Monoclinic Cs4SnO4 from first principles

This crystal was modelled from Cs4PtO4 (C2/m; itself a constructed crystal) by replacing Pt by Sn.

VASP relaxed the cell in r2SCAN, with PBE PAW potentials (O, Sn_d, Cs_sv), a 520 eV cutoff, Gaussian smearing of 0.1 eV. That geometry also served for the hybrid HSE06 (VASP). A copy was also relaxed with PBEsol (VASP) and the machine-learned potential MACE-MPA-0.

Computing times, on virtual CPUs of a shared Intel Xeon server
Method | k-points | One run
r2SCAN (VASP) | 6×6×5 | not given
r2SCAN (GPAW) | 6×6×5 | 7.3 min on 8 CPUs
PBEsol (VASP) | 6×6×5 | not given
HSE06 (VASP) | 3×3×3 | not given
MACE-MPA-0 | n/a | under 1 s on 1 CPU
One run is the wall time to compute the 9-atom cell from scratch, at fixed geometry with those k-points, plus any analysis of its bands, orbitals and charges, which differs between methods.

A machine-learned potential finds that this structure, once disturbed, distorts and gains at least 181 meV per atom.

Property | Method and value
Band gap (eV) | r2SCAN gives 1.83, HSE06 gives 2.74, PBEsol gives 1.43
Formation energy (eV/atom) | r2SCAN gives −1.444, PBEsol gives −1.365, MACE-MPA-0 gives −1.375
Volume per atom (Å³) | r2SCAN gives 26.03, PBEsol gives 25.24, MACE-MPA-0 gives 28.83
Bulk modulus (GPa) | MACE-MPA-0 gives 16
Harmonic-mean electron mass (m_e) | r2SCAN gives 0.444, PBEsol gives 0.405

In r2SCAN the gap is direct; the valence edge is mainly O p.

At 0 K, MACE-MPA-0 finds it unstable, with imaginary vibration at the zone centre (down to 126i cm⁻¹).

data_Cs4SnO4
_symmetry_space_group_name_H-M 'C2/m'
_symmetry_Int_Tables_number 12
_cell_length_a 10.553
_cell_length_b 6.893
_cell_length_c 6.804
_cell_angle_alpha 90
_cell_angle_beta 108.81
_cell_angle_gamma 90
loop_
_atom_site_label
_atom_site_fract_x
_atom_site_fract_y
_atom_site_fract_z
O1 0.1109 0.207 0.1877
Cs1 0.1949 0 0.5902
Cs2 0.3904 0 0.1614
Sn1 0 0 0

Sn has 4 O at 2.02 Å.